Relaxed structures from a DFT study of Al on Cu's site paired with one Cu vacancy in Cu2Al3 (P-3m1)

They can include metastable forms and reference structures, such as a clean host or a free molecule. Learned potentials proposed many of the starting structures, and made any amorphous part.

A periodic cell (Al82Cu52), relaxed in r2SCAN:
134
Lattice="6.1526 -10.6565 0 -6.1526 -10.6565 0 0 0 -14.975" pbc="T T T"
Al 0.007 -14.201 -14.971
Al 4.094 -14.203 -14.97
Al -2.037 -10.652 -14.965
Al 2.04 -10.656 -14.973
Al 6.144 -10.661 -14.967
Al 2.046 -3.547 -14.962
Cu -0.009 -16.584 -14.206
Cu -2.052 -13.025 -14.179
Cu 2.05 -13.03 -14.176
Cu -4.106 -9.482 -14.195
Cu 4.098 -9.478 -14.179
Cu -2.043 -5.923 -14.206
Cu 2.048 -5.915 -14.186
Cu -0.011 -2.372 -14.152
Cu 0 -9.472 -14.14
Al -0.002 -18.954 -13.238
Al -2.05 -15.396 -13.229
Al 2.053 -15.411 -13.25
Al -4.106 -11.847 -13.212
Al 0.007 -11.835 -13.226
Al 4.082 -11.841 -13.208
Al -2.054 -8.293 -13.24
Al 2.046 -8.287 -13.233
Al -0.006 -4.746 -13.211
Al 0.001 -16.597 -11.755
Al -2.058 -5.944 -11.754
Al 2.036 -13.065 -11.706
Al -2.048 -13.027 -11.741
Al -4.104 -9.476 -11.745
Al 4.099 -9.464 -11.733
Al 2.051 -5.922 -11.739
Al -0.013 -2.376 -11.712
Al -0.017 -9.458 -11.643
Cu 0 -18.954 -10.792
Cu -2.04 -15.403 -10.789
Cu 2.046 -15.429 -10.818
Cu 0.005 -11.858 -10.772
Cu -4.078 -11.845 -10.756
Cu -2.068 -8.283 -10.792
Cu 2.057 -8.252 -10.788
Cu -0.012 -4.8 -10.755
Cu 4.03 -11.828 -10.743
Al -2.042 -17.77 -9.99
Al 2.046 -17.766 -10.013
Al 0 -14.227 -9.989
Al -1.986 -10.602 -9.989
Al 1.931 -10.541 -9.997
Al -2.054 -3.579 -9.989
Al 2.048 -3.593 -10.019
Al 0.005 -0.014 -10.027
Al -0.008 -7.261 -9.89
Cu -0.006 -16.584 -9.204
Cu -2.1 -13.046 -9.215
Cu -4.095 -9.489 -9.201
Cu 4.12 -9.485 -9.195
Cu -2.023 -5.957 -9.212
Cu 2.032 -5.962 -9.198
Cu 0.051 -2.418 -9.193
Al 2.039 -12.978 -8.908
Al 0.033 -18.934 -8.251
Al -0.244 -11.722 -8.26
Al -2.054 -8.316 -8.262
Al 2.024 -8.322 -8.252
Al 2.067 -15.479 -8.223
Al -2.072 -15.415 -8.243
Al -4.1 -11.843 -8.228
Al 4.333 -11.834 -8.22
Al 0.015 -4.77 -8.229
Al 2.046 -10.949 -7.269
Al -0.087 -9.357 -6.811
Al 0.008 -16.551 -6.742
Al -2.049 -13.041 -6.724
Al -4.099 -9.466 -6.74
Al 4.196 -9.373 -6.72
Al 2.058 -5.952 -6.729
Al -2.054 -5.914 -6.739
Al 0.025 -2.396 -6.706
Cu 0.038 -18.908 -5.778
Cu -2.049 -15.393 -5.784
Cu 2.056 -15.397 -5.763
Cu -4.096 -11.835 -5.783
Cu 0.043 -11.757 -5.817
Cu 4.066 -11.77 -5.792
Cu -2.078 -8.263 -5.781
Cu 2.05 -8.329 -5.791
Cu 0.006 -4.746 -5.778
Al 0.023 -14.157 -5.097
Al 4.09 -14.167 -5.089
Al 2.058 -17.741 -4.963
Al -4.099 -14.204 -4.974
Al -2.043 -10.657 -4.997
Al 0.007 -7.098 -4.981
Al 4.097 -7.096 -4.982
Al -0.001 -0.002 -4.993
Al 2.055 -10.643 -4.682
Cu 2.057 -13.035 -4.278
Cu -0.001 -16.553 -4.211
Cu -2.065 -13.028 -4.182
Cu -4.1 -9.466 -4.2
Cu 4.133 -9.45 -4.173
Cu -0.024 -9.448 -4.206
Cu -2.044 -5.897 -4.205
Cu 2.054 -5.896 -4.183
Cu 0.019 -2.369 -4.165
Al 2.054 -15.354 -3.267
Al -0.021 -11.867 -3.274
Al 4.127 -11.87 -3.257
Al 0.006 -18.933 -3.239
Al -2.03 -15.371 -3.244
Al -4.097 -11.837 -3.233
Al -2.049 -8.277 -3.245
Al 2.05 -8.243 -3.244
Al -0.016 -4.718 -3.238
Al 0.009 -16.569 -1.766
Al 2.049 -13.015 -1.776
Al -4.1 -9.469 -1.754
Al -2.058 -5.913 -1.763
Al -2.057 -13.019 -1.739
Al -0.004 -9.476 -1.747
Al 4.106 -9.476 -1.742
Al 2.052 -5.895 -1.741
Al 0.01 -2.364 -1.722
Cu 0.004 -18.941 -0.793
Cu -2.044 -15.389 -0.788
Cu 2.05 -15.39 -0.813
Cu -4.095 -11.829 -0.775
Cu 0 -11.839 -0.813
Cu 4.095 -11.837 -0.793
Cu -2.054 -8.284 -0.802
Cu 2.05 -8.286 -0.807
Cu -0.007 -4.738 -0.777
Al -4.099 -7.103 -0.002
Al 0.003 -7.116 -0.007
Al 4.094 -7.11 -0.009

A periodic cell (Al82Cu52), relaxed in r2SCAN:
134
Lattice="6.1526 -10.6565 0 -6.1526 -10.6565 0 0 0 -14.975" pbc="T T T"
Al -2.055 -17.75 -14.965
Al -4.099 -14.205 -14.96
Al 0 -14.209 -14.964
Al -6.148 -10.655 -14.963
Al -2.053 -10.64 -14.969
Al 2.051 -10.648 -14.963
Al -4.092 -7.105 -14.967
Al -0.011 -7.105 -14.963
Al -2.052 -3.553 -14.957
Cu 0.004 -16.578 -14.177
Cu -2.052 -13.015 -14.18
Cu 2.05 -13.021 -14.162
Cu -4.104 -9.469 -14.163
Cu 0 -9.468 -14.157
Cu 4.103 -9.468 -14.167
Cu -2.052 -5.916 -14.156
Cu 2.04 -5.919 -14.171
Cu -0.004 -2.368 -14.164
Al -0.001 -18.943 -13.212
Al -2.054 -15.392 -13.231
Al 2.051 -15.393 -13.215
Al -4.108 -11.837 -13.22
Al -0.003 -11.835 -13.206
Al 4.101 -11.838 -13.21
Al -2.054 -8.283 -13.217
Al 2.049 -8.284 -13.214
Al -0.005 -4.735 -13.207
Al -0.004 -16.573 -11.724
Al -2.061 -13.025 -11.729
Al 2.048 -13.027 -11.717
Al -4.101 -9.47 -11.718
Al -0.007 -9.462 -11.712
Al 4.096 -9.471 -11.719
Al -2.055 -5.922 -11.71
Al 2.044 -5.919 -11.719
Al -0.005 -2.368 -11.716
Cu -0.006 -18.944 -10.768
Cu -2.057 -15.391 -10.784
Cu 2.045 -15.39 -10.769
Cu -4.112 -11.843 -10.773
Cu -0.01 -11.842 -10.778
Cu 4.094 -11.841 -10.763
Cu 2.049 -8.285 -10.767
Cu -0.004 -4.734 -10.759
Cu -2.056 -8.284 -10.745
Al 2.046 -17.758 -9.984
Al -0.007 -14.216 -9.973
Al 4.094 -14.214 -9.959
Al -2.069 -10.651 -9.982
Al 2.038 -10.652 -9.971
Al 6.143 -10.656 -9.976
Al -0.006 -7.106 -9.966
Al 4.095 -7.102 -9.976
Al 2.045 -3.554 -9.965
Cu -0.001 -16.584 -9.177
Cu -2.063 -13.025 -9.195
Cu 2.045 -13.029 -9.177
Cu -4.122 -9.466 -9.179
Cu -0.028 -9.465 -9.173
Cu 4.089 -9.472 -9.174
Cu -2.053 -5.931 -9.168
Cu 2.04 -5.925 -9.174
Cu -0.009 -2.37 -9.174
Al -0.008 -11.835 -8.271
Al -0.023 -18.948 -8.223
Al -2.051 -15.415 -8.24
Al 2.056 -15.419 -8.228
Al -4.126 -11.824 -8.235
Al 4.1 -11.833 -8.226
Al -2.11 -8.286 -8.152
Al 2.04 -8.298 -8.226
Al -0.013 -4.737 -8.215
Al -2.132 -13.073 -6.771
Al 0.001 -16.586 -6.728
Al 2.099 -13.085 -6.736
Al -4.122 -9.451 -6.726
Al 4.086 -9.467 -6.713
Al -0.1 -9.34 -6.735
Al -2.025 -5.989 -6.71
Al 2.038 -5.919 -6.728
Al 0.001 -2.378 -6.72
Cu 0 -18.936 -5.76
Cu -2.055 -15.398 -5.79
Cu 2.073 -15.443 -5.772
Cu -4.091 -11.824 -5.775
Cu 4.101 -11.848 -5.781
Cu 2.012 -8.277 -5.771
Cu 0.002 -4.748 -5.757
Al -0.032 -11.816 -5.727
Al -2.124 -10.428 -5.066
Al -3.989 -7.177 -5.061
Al -4.089 -14.196 -4.955
Al 4.102 -14.205 -4.963
Al 6.143 -10.659 -4.979
Al -0.088 -7.146 -4.993
Al 4.095 -7.101 -4.975
Al 0.016 -14.29 -4.928
Al 2.123 -10.62 -4.904
Cu 0.043 -16.626 -4.194
Cu 2.034 -13.007 -4.176
Cu -1.996 -12.929 -4.234
Cu -4.145 -9.457 -4.172
Cu 0.011 -9.507 -4.195
Cu 4.128 -9.453 -4.156
Cu -2.05 -5.904 -4.184
Cu 2.024 -5.924 -4.2
Cu 0.006 -2.365 -4.178
Al -2.052 -15.387 -3.255
Al -2.057 -8.271 -3.321
Al 0 -18.943 -3.211
Al 2.069 -15.399 -3.227
Al -4.099 -11.827 -3.235
Al 4.121 -11.843 -3.224
Al 2.053 -8.269 -3.225
Al -0.003 -4.729 -3.223
Al 0.024 -11.826 -3.126
Al -2.059 -13.019 -1.751
Al 0.004 -16.575 -1.745
Al 2.071 -13.036 -1.722
Al -4.102 -9.465 -1.732
Al 4.102 -9.465 -1.725
Al -0.004 -9.445 -1.728
Al -2.047 -5.918 -1.73
Al 2.05 -5.91 -1.74
Al 0.011 -2.366 -1.73
Cu -0.003 -18.938 -0.762
Cu -2.048 -15.382 -0.807
Cu 2.05 -15.392 -0.779
Cu -4.096 -11.839 -0.786
Cu 4.106 -11.838 -0.775
Cu -2.053 -8.283 -0.824
Cu 2.051 -8.278 -0.779
Cu 0.003 -4.731 -0.771
Cu 0.002 -11.838 -0.734

A periodic cell (Al82Cu52), relaxed in r2SCAN:
134
Lattice="6.1526 -10.6565 0 -6.1526 -10.6565 0 0 0 -14.975" pbc="T T T"
Al 6.126 -10.623 -14.973
Al -0.014 -7.079 -14.972
Al 4.075 -7.065 -14.965
Cu -0.026 -16.531 -14.209
Cu -2.08 -12.997 -14.211
Cu -4.116 -9.441 -14.216
Cu -0.014 -9.432 -14.154
Cu 4.073 -9.435 -14.206
Cu -2.057 -5.886 -14.202
Cu -0.014 -2.341 -14.181
Cu 2.041 -12.991 -14.146
Cu 2.027 -5.881 -14.146
Al 2.043 -15.348 -13.251
Al -0.011 -11.806 -13.256
Al -0.015 -18.909 -13.248
Al -2.072 -15.345 -13.213
Al -4.115 -11.809 -13.227
Al 4.078 -11.809 -13.236
Al -2.055 -8.261 -13.233
Al 2.017 -8.263 -13.209
Al -0.024 -4.701 -13.194
Al -0.013 -16.533 -11.758
Al -2.053 -12.973 -11.761
Al -4.104 -9.441 -11.759
Al 4.083 -9.433 -11.761
Al -2.072 -5.902 -11.754
Al 2.033 -5.893 -11.704
Al -0.017 -2.33 -11.732
Al 2.04 -12.989 -11.622
Al -0.019 -9.46 -11.632
Cu -0.036 -18.893 -10.819
Cu 2.048 -15.384 -10.828
Cu -2.013 -15.323 -10.753
Cu -4.074 -11.789 -10.77
Cu -0.04 -11.826 -10.842
Cu 4.084 -11.778 -10.803
Cu -2.078 -8.265 -10.787
Cu 2.045 -8.299 -10.75
Cu -0.069 -4.715 -10.718
Al 0.01 -21.252 -10.086
Al 2.021 -17.757 -10.073
Al -4.11 -14.183 -10.025
Al 4.054 -7.05 -10.006
Al 0.115 -14.099 -9.93
Al 1.917 -10.712 -9.923
Al -1.937 -10.579 -9.902
Al -0.014 -7.212 -9.947
Al 3.949 -14.092 -9.844
Cu -2.079 -13.009 -9.254
Cu 4.041 -9.38 -9.25
Cu -0.083 -16.582 -9.241
Cu -4.084 -9.456 -9.214
Cu -2.027 -5.947 -9.245
Cu 1.985 -5.892 -9.196
Cu 0.04 -2.337 -9.233
Al -0.018 -18.925 -8.273
Al 1.996 -15.652 -8.342
Cu -0.234 -11.577 -8.342
Al 4.353 -11.61 -8.33
Al -1.998 -8.291 -8.256
Al -2.112 -15.328 -8.234
Al -4.088 -11.828 -8.248
Al 1.914 -8.289 -8.247
Al -0.04 -4.695 -8.23
Al 3.272 -13.684 -7.254
Al 0.613 -13.638 -7.329
Al 1.928 -11.346 -7.322
Al -0.09 -16.552 -6.751
Al -1.928 -12.863 -6.753
Al -0.079 -9.579 -6.796
Al -4.116 -9.428 -6.766
Al 4.057 -9.347 -6.747
Al -2.071 -5.894 -6.743
Al 2.019 -5.893 -6.742
Al -0.003 -2.333 -6.732
Cu -0.02 -18.903 -5.796
Cu -2.101 -15.347 -5.774
Cu 1.976 -15.313 -5.829
Cu -4.087 -11.784 -5.789
Cu 4.031 -11.758 -5.823
Cu -2.077 -8.271 -5.782
Cu 1.99 -8.253 -5.787
Cu -0.026 -4.701 -5.782
Al 2.027 -17.696 -5.028
Al -1.994 -10.656 -5.003
Al 6.118 -10.629 -5.028
Al -0.024 -7.06 -5.012
Al 4.058 -7.066 -4.991
Al 2.02 -3.515 -5.027
Al -0.065 -14.118 -4.865
Al 4.108 -14.18 -4.829
Al 1.97 -10.61 -4.829
Cu -0.041 -16.538 -4.211
Cu -2.122 -12.987 -4.212
Cu 2.042 -12.998 -4.237
Cu -4.107 -9.441 -4.238
Cu -0.043 -9.392 -4.211
Cu 4.081 -9.424 -4.201
Cu -2.061 -5.905 -4.192
Cu 2.024 -5.876 -4.188
Cu 0.008 -2.329 -4.177
Al -0.035 -11.797 -3.377
Al -0.021 -18.908 -3.259
Al 2.03 -15.365 -3.271
Al 4.094 -11.799 -3.264
Al -2.099 -15.355 -3.239
Al -4.127 -11.799 -3.243
Al -2.072 -8.248 -3.243
Al 2.022 -8.229 -3.242
Al 0.004 -4.711 -3.234
Al -0.024 -16.542 -1.765
Al -2.073 -12.979 -1.767
Al 2.028 -12.986 -1.765
Al -4.123 -9.433 -1.776
Al -0.027 -9.436 -1.754
Al 4.084 -9.43 -1.759
Al -2.071 -5.888 -1.755
Al 2.034 -5.887 -1.721
Al -0.015 -2.33 -1.742
Cu -0.023 -11.803 -0.872
Cu -0.018 -18.906 -0.803
Cu -2.06 -15.35 -0.783
Cu 2.029 -15.361 -0.819
Cu -4.119 -11.792 -0.787
Cu 4.081 -11.799 -0.809
Cu -2.081 -8.252 -0.794
Cu 2.035 -8.262 -0.785
Cu -0.027 -4.703 -0.772
Al 2.031 -17.718 -0.001
Al -0.004 -14.15 -0.012
Al 4.071 -14.165 -0.011
Al -2.048 -10.624 -0.006
Al 2.016 -10.637 -0.009
Al 2.029 -3.519 -0.005

A periodic cell (Al82Cu52), relaxed in r2SCAN:
134
Lattice="6.1526 -10.6565 0 -6.1526 -10.6565 0 0 0 -14.975" pbc="T T T"
Al 2.057 -10.659 -14.902
Cu -0.01 -16.551 -14.23
Cu -2.07 -13.036 -14.181
Cu -4.088 -9.49 -14.235
Cu 0.005 -9.466 -14.193
Cu 4.108 -9.462 -14.202
Cu -2.056 -5.921 -14.218
Cu 2.044 -5.913 -14.171
Cu 0 -2.379 -14.194
Cu 2.052 -13.018 -14.148
Al 0.002 -18.937 -13.269
Al 2.046 -15.379 -13.255
Al -0.018 -11.852 -13.27
Al -2.046 -8.29 -13.259
Al -2.056 -15.387 -13.228
Al -4.105 -11.852 -13.243
Al 4.111 -11.85 -13.249
Al 2.05 -8.271 -13.235
Al -0.008 -4.737 -13.225
Al -0.001 -16.568 -11.774
Al -4.103 -9.48 -11.777
Al 0 -9.49 -11.752
Al 4.097 -9.479 -11.757
Al -2.064 -5.92 -11.77
Al -2.05 -13.022 -11.735
Al 2.048 -5.915 -11.723
Al -0.007 -2.369 -11.748
Al 2.037 -13.016 -11.639
Cu -0.001 -18.945 -10.836
Cu -2.011 -15.376 -10.77
Cu 2.045 -15.404 -10.816
Cu -4.113 -11.837 -10.8
Cu -0.022 -11.833 -10.764
Cu 4.105 -11.835 -10.803
Cu -2.057 -8.29 -10.827
Cu 2.047 -8.332 -10.784
Cu -0.047 -4.717 -10.769
Al 2.043 -17.769 -10.038
Al -4.096 -14.21 -10.011
Al -2.06 -10.655 -10.016
Al 6.143 -10.654 -10.017
Al -0.001 -7.114 -10.022
Al 4.094 -7.112 -10.022
Al 0.118 -14.134 -9.911
Al 3.975 -14.141 -9.918
Al 2.039 -10.784 -9.934
Cu -0.013 -16.554 -9.242
Cu -2.015 -13.025 -9.204
Cu -4.112 -9.481 -9.233
Cu 0.005 -9.497 -9.221
Cu 4.069 -9.491 -9.215
Cu -2.048 -5.905 -9.242
Cu 2.046 -5.924 -9.202
Cu -0.016 -2.384 -9.221
Al -0.015 -18.944 -8.295
Al -2.062 -15.389 -8.254
Al 2.05 -15.423 -8.297
Al -4.104 -11.854 -8.265
Al 4.083 -11.854 -8.28
Al -2.076 -8.277 -8.297
Al 2.038 -8.3 -8.262
Al -0.001 -4.741 -8.256
Al 0.041 -11.832 -8.12
Al 2.063 -13.1 -6.927
Al -0.007 -16.589 -6.788
Al -2.031 -13.002 -6.765
Al -4.121 -9.473 -6.791
Al 4.108 -9.476 -6.752
Al -0.075 -9.436 -6.774
Al -2.062 -5.927 -6.779
Al 2.047 -5.944 -6.758
Al -0.016 -2.363 -6.767
Cu 0.001 -18.942 -5.85
Cu -2.037 -15.4 -5.804
Cu 2.032 -15.397 -5.845
Cu 4.052 -11.854 -5.828
Cu -4.108 -11.825 -5.805
Cu -2.089 -8.288 -5.835
Cu 2.026 -8.337 -5.812
Cu -0.011 -4.747 -5.818
Al 1.817 -10.813 -5.408
Al 0.008 -14.115 -5.13
Al -1.967 -10.694 -5.111
Al 2.039 -3.561 -5.068
Al 2.029 -17.761 -5.042
Al 6.1 -10.65 -5.019
Al -0.014 -7.115 -5.021
Al 4.081 -7.149 -5.014
Al -2.06 -3.568 -5.029
Cu -0.034 -16.564 -4.257
Cu -2.108 -13.056 -4.263
Cu -4.104 -9.502 -4.261
Cu 2.058 -13.015 -4.244
Cu 3.925 -9.574 -4.197
Cu 0.036 -9.491 -4.197
Cu -2.06 -5.934 -4.23
Cu 2.04 -5.874 -4.219
Cu 0.038 -2.398 -4.233
Al -0.129 -11.933 -3.476
Al -0.041 -18.966 -3.316
Al -2.056 -15.384 -3.268
Al 2.029 -15.421 -3.305
Al 4.22 -11.957 -3.288
Al -4.101 -11.85 -3.27
Al -2.078 -8.298 -3.296
Al 2.022 -8.123 -3.267
Al -0.017 -4.742 -3.267
Al 2 -10.687 -2.665
Al -0.012 -16.589 -1.798
Al 2.083 -13.17 -1.758
Al -2.038 -13.013 -1.772
Al -4.12 -9.474 -1.803
Al 4.167 -9.433 -1.751
Al -2.065 -5.928 -1.783
Al 0.035 -2.381 -1.757
Al -0.106 -9.369 -1.75
Al 2.053 -5.872 -1.742
Cu 0.071 -11.799 -0.983
Cu 0.008 -18.94 -0.835
Cu -2.033 -15.373 -0.807
Cu 2.037 -15.443 -0.825
Cu -4.086 -11.833 -0.814
Cu 4.106 -11.848 -0.837
Cu -2.103 -8.274 -0.815
Cu 2.048 -8.277 -0.813
Cu -0.016 -4.734 -0.803
Al 2.033 -17.765 -0.003
Al 0.006 -14.158 -0.038
Al 4.087 -14.205 -0.007
Al -2.01 -10.682 -0.044
Al -0.004 -7.1 -0.011
Al 4.093 -7.09 -0.018
Al 2.051 -3.553 -0.001
Al -0.003 -0.011 -0.019

A periodic cell (Al82Cu52), relaxed in r2SCAN:
134
Lattice="6.1526 -10.6565 0 -6.1526 -10.6565 0 0 0 -14.975" pbc="T T T"
Al 2.049 -10.67 -14.907
Cu -0.035 -16.572 -14.23
Cu -2.079 -13.034 -14.179
Cu 2.043 -13.037 -14.186
Cu -4.099 -9.485 -14.219
Cu -0.003 -9.486 -14.184
Cu 4.096 -9.482 -14.186
Cu -2.051 -5.938 -14.219
Cu 2.033 -5.913 -14.18
Cu -0.009 -2.377 -14.187
Al -0.012 -18.948 -13.261
Al 2.035 -15.403 -13.261
Al -0.031 -11.86 -13.261
Al -2.053 -8.302 -13.252
Al 2.04 -8.274 -13.262
Al -2.074 -15.395 -13.239
Al 4.104 -11.857 -13.236
Al -4.116 -11.848 -13.234
Al -0.013 -4.742 -13.235
Al -0.023 -16.578 -11.77
Al -4.114 -9.477 -11.765
Al -2.065 -5.93 -11.765
Al -2.067 -13.03 -11.733
Al 2.027 -13.024 -11.739
Al -0.002 -9.486 -11.739
Al 4.076 -9.474 -11.739
Al 2.034 -5.926 -11.734
Al -0.013 -2.376 -11.739
Cu -0.012 -18.946 -10.823
Cu -2.064 -15.4 -10.788
Cu 2.034 -15.404 -10.824
Cu -4.123 -11.839 -10.785
Cu -0.019 -11.848 -10.765
Cu 4.084 -11.845 -10.794
Cu -2.067 -8.294 -10.815
Cu 2.035 -8.29 -10.765
Cu -0.025 -4.74 -10.787
Al 2.033 -17.765 -10.018
Al -0.012 -14.209 -10.002
Al 4.072 -14.207 -9.998
Al -2.062 -10.658 -10.003
Al 2.03 -10.659 -10
Al 6.123 -10.653 -9.998
Al -0.017 -7.115 -10.003
Al 4.083 -7.115 -10.002
Al 2.036 -3.558 -9.994
Cu -0.024 -16.578 -9.226
Cu -2.06 -13.023 -9.196
Cu 2.021 -13.015 -9.188
Cu -4.121 -9.483 -9.223
Cu -0.016 -9.478 -9.196
Cu 4.065 -9.473 -9.189
Cu -2.064 -5.92 -9.223
Cu 2.032 -5.936 -9.197
Cu -0.021 -2.371 -9.203
Al -0.017 -18.95 -8.278
Al 2.033 -15.397 -8.278
Al -2.084 -8.284 -8.278
Al -0.012 -4.738 -8.25
Al -2.081 -15.39 -8.248
Al -4.119 -11.852 -8.249
Al 4.077 -11.841 -8.25
Al -0.012 -11.826 -8.136
Al 2.02 -8.307 -8.136
Al -0.018 -16.581 -6.781
Al -2.028 -13.008 -6.75
Al -4.128 -9.47 -6.773
Al 2.034 -5.97 -6.751
Al -2.079 -5.921 -6.773
Al -0.036 -2.362 -6.751
Al 2.001 -13.043 -6.736
Al -0.062 -9.451 -6.748
Al 4.081 -9.444 -6.737
Cu -0.018 -18.934 -5.833
Cu -2.051 -15.408 -5.792
Cu 2.019 -15.406 -5.833
Cu -4.115 -11.83 -5.803
Cu 4.041 -11.821 -5.796
Cu -2.084 -8.284 -5.822
Cu -0.029 -4.753 -5.804
Al 1.895 -10.582 -5.372
Al 0.002 -14.106 -5.079
Al -1.997 -10.697 -5.095
Al 0.049 -7.154 -5.096
Al 4 -7.181 -5.081
Al 2.026 -3.553 -5.064
Al 2.023 -17.761 -5.026
Al 4.066 -14.204 -5.009
Al 6.116 -10.651 -5.01
Cu -0.057 -16.56 -4.265
Cu -2.118 -13.055 -4.247
Cu 2.046 -12.911 -4.194
Cu -4.109 -9.496 -4.243
Cu -0.016 -9.479 -4.205
Cu 3.986 -9.549 -4.195
Cu -2.048 -5.927 -4.244
Cu 2.031 -5.869 -4.247
Cu 0.024 -2.397 -4.218
Al -0.156 -11.902 -3.439
Al 2.012 -8.146 -3.439
Al -0.033 -18.946 -3.305
Al -2.079 -15.392 -3.264
Al 2.022 -15.389 -3.306
Al 4.23 -11.931 -3.251
Al -4.112 -11.844 -3.264
Al -2.097 -8.277 -3.29
Al -0.016 -4.749 -3.265
Al 1.994 -10.64 -2.667
Al -0.02 -16.581 -1.802
Al -2.059 -13.034 -1.764
Al -4.127 -9.473 -1.789
Al -0.152 -9.399 -1.755
Al -2.076 -5.921 -1.79
Al 2.042 -5.929 -1.765
Al 2.071 -13.138 -1.745
Al 4.195 -9.457 -1.745
Al 0.034 -2.403 -1.748
Cu 0.03 -11.82 -0.932
Cu 2.035 -8.345 -0.932
Cu 0.006 -18.93 -0.824
Cu -2.059 -15.403 -0.809
Cu 2.028 -15.43 -0.825
Cu 4.123 -11.868 -0.796
Cu -4.098 -11.84 -0.805
Cu -2.116 -8.266 -0.808
Cu -0.012 -4.762 -0.806
Al 2.025 -17.761 0
Al -0.019 -14.183 -0.035
Al -2.035 -10.675 -0.03
Al 0.011 -7.131 -0.031
Al 4.057 -7.122 -0.036
Al -2.06 -3.569 -0.008
Al 2.04 -3.561 -0.005
Al -0.003 -0.006 -0.008

A periodic cell (Al82Cu52), relaxed in r2SCAN:
134
Lattice="6.1526 -10.6565 0 -6.1526 -10.6565 0 0 0 -14.975" pbc="T T T"
Al 0 -21.299 -14.97
Al -4.091 -14.193 -14.97
Al 0.019 -14.174 -14.971
Al 4.098 -14.184 -14.97
Al 2.042 -10.652 -14.97
Cu 0.004 -16.556 -14.204
Cu -2.051 -13.014 -14.177
Cu -4.089 -9.466 -14.215
Cu 4.102 -9.459 -14.189
Cu -2.03 -5.903 -14.201
Cu 2.054 -5.902 -14.175
Cu 0.01 -2.358 -14.175
Cu 2.061 -13.008 -14.13
Cu 0.007 -9.451 -14.139
Al 0.011 -18.932 -13.251
Al -2.043 -15.377 -13.219
Al 2.063 -15.377 -13.241
Al -4.096 -11.823 -13.215
Al 0.007 -11.818 -13.235
Al 4.104 -11.82 -13.222
Al -2.044 -8.273 -13.235
Al 2.052 -8.281 -13.223
Al 0.007 -4.721 -13.199
Al -4.097 -9.454 -11.756
Al -2.053 -5.909 -11.755
Al 0.013 -16.569 -11.742
Al -2.049 -13.001 -11.733
Al 4.124 -9.447 -11.725
Al 2.063 -5.91 -11.735
Al -0.001 -2.342 -11.727
Al 2.056 -13.021 -11.627
Al -0.023 -9.455 -11.633
Cu 0.017 -18.932 -10.83
Cu -2.017 -15.38 -10.784
Cu 2.069 -15.401 -10.81
Cu -4.083 -11.791 -10.77
Cu -0.035 -11.829 -10.789
Cu 4.099 -11.804 -10.78
Cu -2.08 -8.265 -10.796
Cu 2.063 -8.286 -10.786
Cu -0.022 -4.734 -10.739
Al 1.963 -10.694 -10.081
Al -0.015 -21.279 -9.998
Al -2.038 -17.768 -9.984
Al 2.034 -17.739 -10.003
Al -4.078 -14.182 -10.031
Al 0.098 -14.151 -10.033
Al 4.011 -14.141 -9.953
Al -0.022 -7.198 -9.981
Al -1.96 -10.574 -9.915
Cu -0.013 -16.533 -9.182
Cu -2.033 -13.005 -9.202
Cu -4.096 -9.464 -9.205
Cu -2.027 -5.895 -9.222
Cu 2.01 -5.879 -9.223
Cu 0.043 -2.376 -9.206
Cu 3.994 -9.516 -9.134
Al 0.009 -18.917 -8.28
Al -2.131 -15.398 -8.264
Al 2.103 -15.361 -8.292
Al 4.172 -11.975 -8.278
Al -2.049 -8.244 -8.274
Al 1.909 -8.148 -8.304
Al -4.073 -11.834 -8.244
Al -0.032 -11.784 -8.246
Al -0.002 -4.721 -8.229
Cu -0.013 -14.187 -7.508
Al 2.101 -10.588 -7.448
Al 2.086 -13.082 -6.772
Al -4.086 -9.454 -6.753
Al -0.168 -9.466 -6.831
Al 0.022 -16.627 -6.726
Al -2.053 -12.958 -6.699
Al 4.287 -9.393 -6.7
Al -2.069 -5.896 -6.739
Al 2.068 -5.923 -6.715
Al 0.036 -2.35 -6.722
Cu 2.042 -8.394 -5.864
Cu 0.066 -18.922 -5.761
Cu -2.023 -15.382 -5.797
Cu 2.046 -15.383 -5.779
Cu -4.085 -11.805 -5.772
Cu 4.102 -11.804 -5.804
Cu -2.067 -8.263 -5.775
Cu 0.01 -4.733 -5.785
Al -4.086 -14.205 -4.99
Al 0 -14.09 -4.969
Al -1.943 -10.701 -5.042
Al -4.08 -7.072 -4.952
Al 0.039 -7.099 -4.993
Al 4.08 -7.098 -4.987
Al -2.029 -3.539 -4.99
Al -6.141 -10.655 -4.949
Al 1.993 -10.707 -4.817
Cu -0.001 -16.543 -4.203
Cu -2.069 -13.016 -4.176
Cu 2.086 -13.048 -4.191
Cu -4.057 -9.475 -4.225
Cu 4.101 -9.471 -4.182
Cu 0 -9.44 -4.218
Cu -2.011 -5.914 -4.191
Cu 2.054 -5.891 -4.154
Cu 0.027 -2.368 -4.173
Al -0.015 -11.837 -3.351
Al 2.052 -8.254 -3.262
Al 0.008 -18.93 -3.242
Al -2.049 -15.374 -3.238
Al 2.074 -15.386 -3.244
Al 4.129 -11.852 -3.242
Al -4.083 -11.832 -3.226
Al -2.022 -8.279 -3.239
Al 0.016 -4.725 -3.222
Al 0.009 -16.562 -1.761
Al -4.088 -9.457 -1.77
Al -2.035 -5.911 -1.752
Al -2.045 -13.011 -1.738
Al 2.061 -13.012 -1.739
Al 0.016 -9.461 -1.749
Al 4.107 -9.461 -1.749
Al 2.062 -5.904 -1.727
Al 0.018 -2.357 -1.732
Cu 0.009 -11.827 -0.855
Cu 0.014 -18.932 -0.802
Cu -2.032 -15.38 -0.777
Cu 2.06 -15.388 -0.801
Cu -4.093 -11.814 -0.773
Cu 4.111 -11.822 -0.792
Cu -2.045 -8.276 -0.795
Cu 2.064 -8.281 -0.796
Cu 0.003 -4.724 -0.76
Al -2.047 -17.752 0.001
Al -2.019 -10.646 0
Al -4.091 -7.089 -0.002
Al 0.014 -7.105 0
